Relaxed structures: LiAgAl2Se4

One point defect at a time was put into LiAgAl2Se4: Ag-on-Al antisite (site 1 of 2); Al vacancy (site 2 of 2); Se vacancy. The perfect cell has 32 atoms. Its lattice was held, and the atoms relaxed.

LiAgAl2Se4 (I-4), relaxed in r2SCAN:
{"group": "I-4", "cell": {"a": 5.939, "c": 10.843}, "sites": [["Ag", "2c", 0, 0.5, 0.25], ["Al", "2b", 0, 0, 0.5], ["Al", "2d", 0, 0.5, 0.75], ["Li", "2a", 0, 0, 0], ["Se", "8g", 0.2192, 0.257, 0.621]]}

LiAgAl2Se4 (I-4), relaxed in r2SCAN+D4:
{"group": "I-4", "cell": {"a": 5.912, "c": 10.797}, "sites": [["Ag", "2c", 0, 0.5, 0.25], ["Al", "2b", 0, 0, 0.5], ["Al", "2d", 0, 0.5, 0.75], ["Li", "2a", 0, 0, 0], ["Se", "8g", 0.2204, 0.2577, 0.6206]]}

A neutral Ag-on-Al antisite (site 1 of 2) in LiAgAl2Se4 (I-4), 32-atom cell, spin-polarized, relaxed in r2SCAN:
{"group": "I-4", "cell": {"a": 8.399, "c": 21.687}, "sites": [["Ag", "2b", 0, 0, 0.5], ["Ag", "8g", 0.2444, 0.7496, 0.6272], ["Al", "2a", 0, 0, 0], ["Al", "2c", 0, 0.5, 0.25], ["Al", "2d", 0, 0.5, 0.75], ["Al", "8g", 0.2414, 0.7498, 0.8751], ["Li", "4e", 0, 0, 0.2552], ["Li", "4f", 0, 0.5, 0.0042], ["Se", "8g", 0.0153, 0.7432, 0.8073], ["Se", "8g", 0.0158, 0.2355, 0.0621], ["Se", "8g", 0.0175, 0.2594, 0.5634], ["Se", "8g", 0.0236, 0.736, 0.3117]]}

A neutral Ag-on-Al antisite (site 1 of 2) in LiAgAl2Se4 (I-4), 32-atom cell, spin-polarized, relaxed in PBEsol:
{"group": "I-4", "cell": {"a": 8.308, "c": 21.722}, "sites": [["Ag", "2b", 0, 0, 0.5], ["Ag", "8g", 0.2458, 0.7487, 0.6278], ["Al", "2a", 0, 0, 0], ["Al", "2c", 0, 0.5, 0.25], ["Al", "2d", 0, 0.5, 0.75], ["Al", "8g", 0.2421, 0.7483, 0.8757], ["Li", "4e", 0, 0, 0.2551], ["Li", "4f", 0, 0.5, 0.004], ["Se", "8g", 0.0126, 0.2588, 0.5631], ["Se", "8g", 0.0126, 0.2379, 0.0622], ["Se", "8g", 0.0136, 0.7455, 0.8076], ["Se", "8g", 0.0203, 0.7383, 0.312]]}

A neutral Ag-on-Al antisite (site 1 of 2) in LiAgAl2Se4 (I-4), 32-atom cell, spin-polarized, relaxed in r2SCAN+D4:
{"group": "I-4", "cell": {"a": 8.361, "c": 21.594}, "sites": [["Ag", "2b", 0, 0, 0.5], ["Ag", "8g", 0.2439, 0.7499, 0.6273], ["Al", "2a", 0, 0, 0], ["Al", "2c", 0, 0.5, 0.25], ["Al", "2d", 0, 0.5, 0.75], ["Al", "8g", 0.2412, 0.7497, 0.8753], ["Li", "4e", 0, 0, 0.2552], ["Li", "4f", 0, 0.5, 0.0048], ["Se", "8g", 0.015, 0.7441, 0.8071], ["Se", "8g", 0.0152, 0.2361, 0.062], ["Se", "8g", 0.0172, 0.2607, 0.5629], ["Se", "8g", 0.0236, 0.7369, 0.3116]]}

A neutral Al vacancy (site 2 of 2) in LiAgAl2Se4 (I-4), 32-atom cell, spin-polarized, relaxed in r2SCAN:
{"group": "I-4", "cell": {"a": 8.399, "c": 21.687}, "sites": [["Ag", "4e", 0, 0, 0.2576], ["Ag", "4f", 0, 0.5, 0.0019], ["Al", "2a", 0, 0, 0], ["Al", "2b", 0, 0, 0.5], ["Al", "2d", 0, 0.5, 0.75], ["Al", "8g", 0.2443, 0.7528, 0.6259], ["Li", "8g", 0.2423, 0.2494, 0.1268], ["Se", "8g", 0.0058, 0.7667, 0.564], ["Se", "8g", 0.0119, 0.2679, 0.3151], ["Se", "8g", 0.0137, 0.2667, 0.8135], ["Se", "8g", 0.0168, 0.7695, 0.0645]]}

A neutral Al vacancy (site 2 of 2) in LiAgAl2Se4 (I-4), 32-atom cell, spin-polarized, relaxed in PBEsol (doubtful):
{"group": "I-4", "cell": {"a": 8.308, "c": 21.722}, "sites": [["Ag", "4e", 0, 0, 0.2621], ["Ag", "4f", 0, 0.5, 0.0017], ["Al", "2a", 0, 0, 0], ["Al", "2b", 0, 0, 0.5], ["Al", "2d", 0, 0.5, 0.75], ["Al", "8g", 0.2438, 0.2484, 0.3723], ["Li", "8g", 0.2445, 0.748, 0.3715], ["Se", "8g", 0.0085, 0.7634, 0.5643], ["Se", "8g", 0.011, 0.7663, 0.0654], ["Se", "8g", 0.0111, 0.2608, 0.8118], ["Se", "8g", 0.0116, 0.2806, 0.3096]]}

A neutral Al vacancy (site 2 of 2) in LiAgAl2Se4 (I-4), 32-atom cell, spin-polarized, relaxed in r2SCAN+D4:
{"group": "I-4", "cell": {"a": 8.361, "c": 21.594}, "sites": [["Ag", "4e", 0, 0, 0.2583], ["Ag", "4f", 0, 0.5, 0.0008], ["Al", "2a", 0, 0, 0], ["Al", "2b", 0, 0, 0.5], ["Al", "2d", 0, 0.5, 0.75], ["Al", "8g", 0.2459, 0.2468, 0.3735], ["Li", "8g", 0.2427, 0.2511, 0.1274], ["Se", "8g", 0.0064, 0.7674, 0.5649], ["Se", "8g", 0.0117, 0.2741, 0.3134], ["Se", "8g", 0.0128, 0.2658, 0.8134], ["Se", "8g", 0.0148, 0.7687, 0.0644]]}

A neutral Se vacancy in LiAgAl2Se4 (I-4), 32-atom cell, relaxed in r2SCAN:
31
Lattice="-5.9393 -5.9393 0 -5.9393 5.9393 0 0 -5.9393 -10.8434" pbc="T T T"
Li -5.932 -5.85 -10.777
Se -4.481 -1.625 -9.572
Se -4.481 -7.56 -9.459
Se -1.442 -4.306 -9.53
Se -7.391 -4.117 -9.526
Ag -8.907 -5.862 -8.179
Al -5.919 -8.945 -8.118
Al -5.874 -2.901 -8.092
Ag -2.763 -6.086 -7.975
Se -7.272 -7.47 -6.769
Se -4.615 -4.485 -6.78
Se -10.494 -4.348 -6.677
Se -6.902 -1.443 -6.499
Li -2.731 -3.296 -5.627
Li -8.811 -2.826 -5.509
Al -5.959 -5.956 -5.435
Al -5.498 0.032 -5.033
Se -7.582 -4.68 -4.228
Se -10.361 -1.292 -4.105
Se -7.362 1.265 -4.041
Al -3.449 0.031 -3.099
Al -8.883 -0.005 -2.728
Ag -6.055 3.135 -2.606
Ag -6.249 -3.355 -2.451
Se -2.019 -1.337 -1.562
Se -4.353 1.524 -1.371
Se -4.265 -4.535 -1.296
Se -7.567 -1.432 -1.293
Li -0.146 -0.091 -0.152
Al -3.025 -2.885 -0.043
Al -2.974 2.949 -0.016

A neutral Se vacancy in LiAgAl2Se4 (I-4), 32-atom cell, relaxed in PBEsol:
31
Lattice="-5.875 -5.875 0 -5.875 5.875 0 0 -5.875 -10.8608" pbc="T T T"
Li -5.856 -5.798 -10.788
Se -1.418 -4.298 -9.551
Se -4.416 -1.576 -9.587
Se -4.412 -7.448 -9.453
Se -7.308 -4.112 -9.539
Ag -8.808 -5.798 -8.188
Al -5.855 -8.853 -8.129
Al -5.806 -2.869 -8.112
Ag -2.735 -5.993 -7.994
Se -7.224 -7.38 -6.788
Se -4.532 -4.439 -6.79
Se -10.345 -4.307 -6.689
Se -6.853 -1.404 -6.532
Li -2.744 -3.201 -5.584
Li -8.718 -2.77 -5.535
Al -5.893 -5.891 -5.441
Al -5.432 0.021 -5.049
Se -7.505 -4.591 -4.234
Se -10.266 -1.322 -4.098
Se -7.283 1.274 -4.06
Al -3.423 0.03 -3.111
Al -8.783 -0.018 -2.736
Ag -6.013 3.088 -2.617
Ag -6.203 -3.37 -2.424
Se -1.977 -1.31 -1.569
Se -4.341 1.512 -1.381
Se -4.234 -4.498 -1.29
Se -7.439 -1.425 -1.302
Li -0.139 -0.113 -0.164
Al -2.984 -2.853 -0.039
Al -2.933 2.911 -0.023

A neutral Se vacancy in LiAgAl2Se4 (I-4), 32-atom cell, relaxed in r2SCAN+D4:
31
Lattice="-5.9124 -5.9124 0 -5.9124 5.9124 0 0 -5.9124 -10.7969" pbc="T T T"
Li -5.902 -5.826 -10.726
Se -1.433 -4.299 -9.495
Se -7.355 -4.108 -9.487
Se -4.466 -1.612 -9.543
Se -4.465 -7.522 -9.413
Al -5.898 -8.911 -8.079
Ag -8.868 -5.842 -8.148
Al -5.844 -2.89 -8.059
Ag -2.748 -6.062 -7.937
Se -7.249 -7.442 -6.733
Se -4.582 -4.46 -6.744
Se -10.441 -4.332 -6.645
Se -6.873 -1.443 -6.465
Li -2.75 -3.243 -5.56
Li -8.772 -2.815 -5.49
Al -5.931 -5.93 -5.413
Al -5.472 0.022 -5.009
Se -7.552 -4.654 -4.213
Se -10.308 -1.295 -4.091
Se -7.329 1.266 -4.032
Al -3.435 0.022 -3.087
Al -8.839 -0.004 -2.718
Ag -6.024 3.121 -2.594
Ag -6.205 -3.313 -2.467
Se -2.006 -1.329 -1.553
Se -4.338 1.509 -1.363
Se -4.253 -4.513 -1.294
Se -7.521 -1.418 -1.285
Li -0.146 -0.092 -0.163
Al -3.013 -2.874 -0.04
Al -2.957 2.933 -0.02
